Relaxed surfaces of Li2NbOF5 (Cm)

Miller indices refer to the conventional cell with roughly a = 5.0 Å, b = 8.7 Å, c = 4.7 Å, beta = 90.7°. A slab's termination, or an adsorbate's site, needn't be the most stable one. Unless it was free, the lattice is the bulk crystal's, which may come from another functional.

A (10-1) slab (35 F, 14 Li, 7 Nb and 7 O atoms), relaxed in r2SCAN+rVV10 with the first 27 atoms held:
63
Lattice="6.6533 0 0 0 8.5035 0 0 0 27.5731" pbc="T T F"
F 1.65 2.871 11.809
F 1.65 5.633 11.809
O 1.596 0 11.888
Nb 6.52 0 12.091
Li 3.078 1.361 12.116
Li 3.078 7.143 12.116
F 4.424 0 12.327
F 4.343 2.872 12.415
F 4.343 5.631 12.415
F 6.507 1.381 13.484
F 6.507 7.122 13.484
O 6.453 4.252 13.563
Li 1.282 2.891 13.791
Nb 4.724 4.252 13.766
Li 1.282 5.613 13.791
F 2.628 4.252 14.002
F 2.547 1.379 14.089
F 2.547 7.124 14.089
O 4.657 0 15.238
F 4.711 2.871 15.158
F 4.711 5.633 15.158
Nb 2.928 0 15.441
Li 6.139 1.361 15.466
Li 6.139 7.143 15.466
F 0.832 0 15.677
F 0.751 2.872 15.764
F 0.751 5.631 15.764
F 3.285 1.402 7.453
F 3.285 7.102 7.453
O 5.443 0 8.488
Nb 3.673 0 8.632
Li 0.274 1.27 8.906
Li 0.274 7.233 8.906
F 1.556 0 8.953
F 1.135 2.892 9.1
F 1.135 5.612 9.1
F 3.593 1.369 10.122
O 3.347 4.252 10.117
F 3.593 7.135 10.122
Nb 1.621 4.252 10.384
Li 4.806 2.874 10.541
Li 4.806 5.63 10.541
F 6.124 4.252 10.622
F 6.17 1.39 10.745
F 6.17 7.114 10.745
F 2.852 1.394 16.816
F 2.852 7.109 16.816
O 2.924 4.252 17.002
Li 4.417 2.897 17.052
Nb 1.172 4.252 17.136
Li 4.417 5.607 17.052
F 5.724 4.252 17.395
F 5.461 1.354 17.455
F 5.461 7.149 17.455
F 1.158 2.869 18.482
F 1.158 5.635 18.482
Li 2.177 1.273 18.654
Li 2.177 7.231 18.654
O 0.802 0 18.861
Nb 5.692 0 18.945
F 3.543 0 18.959
F 5.441 1.419 20.139
F 5.441 7.084 20.139

A (10-1) slab (50 F, 20 Li, 10 Nb and 10 O atoms), relaxed in r2SCAN+rVV10 with the first 36 atoms held:
90
Lattice="6.6533 0 0 0 8.5035 0 0 0 32.5977" pbc="T T F"
F 6.507 1.381 13.484
F 6.507 7.122 13.484
O 6.453 4.252 13.563
Li 1.282 2.891 13.791
Nb 4.724 4.252 13.766
Li 1.282 5.613 13.791
F 2.628 4.252 14.002
F 2.547 1.379 14.089
F 2.547 7.124 14.089
O 4.657 0 15.238
F 4.711 2.871 15.158
F 4.711 5.633 15.158
Nb 2.928 0 15.441
Li 6.139 1.361 15.466
Li 6.139 7.143 15.466
F 0.832 0 15.677
F 0.751 2.872 15.764
F 0.751 5.631 15.764
F 2.915 1.381 16.833
F 2.915 7.122 16.833
O 2.861 4.252 16.913
Li 4.343 2.891 17.141
Nb 1.132 4.252 17.116
Li 4.343 5.613 17.141
F 5.608 1.379 17.439
F 5.689 4.252 17.352
F 5.608 7.124 17.439
F 1.119 2.871 18.508
F 1.119 5.633 18.508
O 1.065 0 18.588
Nb 5.989 0 18.791
Li 2.547 1.361 18.815
Li 2.547 7.143 18.815
F 3.893 0 19.027
F 3.812 2.872 19.114
F 3.812 5.631 19.114
F 3.288 1.404 7.434
F 3.288 7.1 7.434
O 5.443 0 8.475
Nb 3.674 0 8.608
F 1.56 0 8.944
Li 0.268 1.266 8.907
Li 0.268 7.237 8.907
F 1.127 2.886 9.053
F 1.127 5.617 9.053
F 3.597 1.366 10.106
O 3.351 4.252 10.073
F 3.597 7.137 10.106
Nb 1.622 4.252 10.331
Li 4.81 2.881 10.538
Li 4.81 5.622 10.538
F 6.123 4.252 10.589
F 6.171 1.384 10.747
F 6.171 7.12 10.747
F 1.64 2.894 11.762
F 1.64 5.61 11.762
O 1.599 0 11.881
Li 3.075 1.343 12.029
Li 3.075 7.16 12.029
Nb 6.524 0 12.103
F 4.44 0 12.337
F 4.323 2.879 12.413
F 4.323 5.625 12.413
F 5.983 1.377 20.189
F 5.983 7.127 20.189
O 5.922 4.252 20.263
Nb 4.197 4.252 20.452
Li 0.767 2.906 20.572
Li 0.767 5.598 20.572
F 2.098 4.252 20.738
F 2.045 1.352 20.826
F 2.045 7.152 20.826
F 4.127 2.864 21.839
F 4.127 5.64 21.839
O 4.215 0 22.076
Li 5.698 1.349 22.086
Li 5.698 7.155 22.086
Nb 2.462 0 22.21
F 0.356 0 22.452
F 0.086 2.899 22.491
F 0.086 5.604 22.491
F 2.44 1.393 23.547
F 2.44 7.111 23.547
Li 3.461 2.984 23.677
Li 3.461 5.52 23.677
O 2.079 4.252 23.898
Nb 0.316 4.252 23.989
F 4.824 4.252 23.993
F 0.067 2.831 25.179
F 0.067 5.673 25.179
